Relaxed structures: La0.5Y0.5Al0.5In0.5O3/Ba0.5Sr0.5TiO3 on NdGaO3(001)

Each layer is strained to the substrate's lattice, and an alloy is one ordered cell. In a superlattice, the layers' middles were held while the interfaces relaxed.

A superlattice of the two layers (Al7Ba5In6La7O72Sr6Ti11Y6), relaxed in r2SCAN:
120
Lattice="5.47 0 0 0 5.47 0 -0.4755 0.1607 47.9017" pbc="T T T"
Ti 5.442 0.016 0.004
O 4.118 1.343 0.049
O 4.214 4.016 0.126
O 0.118 0.021 1.946
O 2.636 2.716 1.949
Sr 0.009 2.732 1.992
Ba 2.758 5.459 1.964
O 4.133 1.385 3.938
Ti 2.732 2.731 3.918
O 4.126 4.085 3.926
O 1.356 1.377 4.018
O 1.346 4.076 4.003
Ti 0.019 5.47 4.011
Sr 0.002 2.734 5.998
O 2.759 2.736 6.003
O -0.011 5.465 5.984
Ba 2.741 5.468 5.994
O 1.347 1.388 8.016
O 4.123 1.388 8.016
Ti 2.735 2.735 8.016
O 1.347 4.082 8.016
O 4.123 4.082 8.016
Ti 0 5.47 8.016
Sr 0 2.735 10.02
O 2.735 2.735 10.02
O 0 5.47 10.02
Ba 2.735 5.47 10.02
O 1.347 1.388 12.024
O 4.123 1.388 12.024
Ti 2.735 2.735 12.024
O 1.347 4.082 12.024
O 4.123 4.082 12.024
Ti 0 5.47 12.024
Sr 0 2.735 14.028
O 2.735 2.735 14.028
O 0 5.47 14.028
Ba 2.735 5.47 14.028
O 1.34 1.384 15.999
O 1.328 4.084 16.002
Ti 0.006 5.472 16.009
O 4.123 1.397 16.061
Ti 2.72 2.738 16.062
O 4.113 4.094 16.063
Sr -0.012 2.739 17.989
O 2.622 2.743 18.018
O 0.073 5.485 18.048
Ba 2.735 5.48 18.026
O 4.082 1.338 19.935
O 4.203 4.022 19.89
Ti -0.03 5.511 20.02
Ti 2.781 2.796 20.119
O 1.354 1.41 20.219
O 1.469 4.19 20.237
O 5.13 5.429 21.945
O 3.018 2.709 22.003
Sr 0.041 2.817 22.033
La 2.687 0.148 22.059
O 1.295 1.561 23.692
O 1.718 4.253 23.711
Al 2.669 2.71 24.094
In -0.001 5.411 24.076
O 3.814 1.24 24.367
O 4.227 3.748 24.485
O 2.075 2.817 25.936
La 2.718 5.287 25.988
Y -0.15 2.462 26.068
O 0.38 0.236 26.177
O 3.858 1.087 27.637
O 4.388 3.908 27.559
In 2.644 2.774 28.028
Al -0.105 5.495 28.019
O 1.408 4.444 28.391
O 0.883 1.623 28.457
O 4.872 5.279 29.876
La 2.545 0.269 30.009
Y -0.033 3.052 29.963
O 3.221 2.701 30.129
O 1.036 1.748 31.498
O 1.502 4.298 31.568
Al 2.552 2.797 31.989
In -0.183 5.532 31.989
O 3.602 1.296 32.41
O 4.068 3.846 32.48
O 1.892 2.889 33.856
Y -0.322 2.539 34.016
La 2.561 5.323 33.971
O 0.231 0.311 34.102
O 4.229 3.968 35.524
O 3.702 1.142 35.603
In 2.479 2.822 35.967
Al -0.256 5.557 35.967
O 1.256 4.502 36.331
O 0.729 1.675 36.411
O 4.727 5.332 37.833
Y -0.19 3.104 37.918
La 2.397 0.32 37.963
O 3.066 2.754 38.078
O 0.888 1.791 39.449
O 1.342 4.349 39.537
Al 2.39 2.847 39.961
In -0.342 5.59 39.968
O 3.442 1.355 40.403
O 3.899 3.906 40.48
O 1.708 2.933 41.837
Y 4.96 2.602 42.036
La 2.393 5.371 41.973
O 0.044 0.382 42.099
O 4.05 4.011 43.565
O 3.495 1.154 43.67
In 2.256 2.848 43.946
Al -0.413 5.604 43.983
O 1.116 4.594 44.277
O 0.507 1.746 44.451
O 4.682 5.402 45.902
La 2.264 0.262 45.978
O 2.761 2.891 46.016
Y -0.443 3.088 46.045
O 0.882 1.621 47.599
O 0.993 4.271 47.629
Al 2.325 2.915 47.88
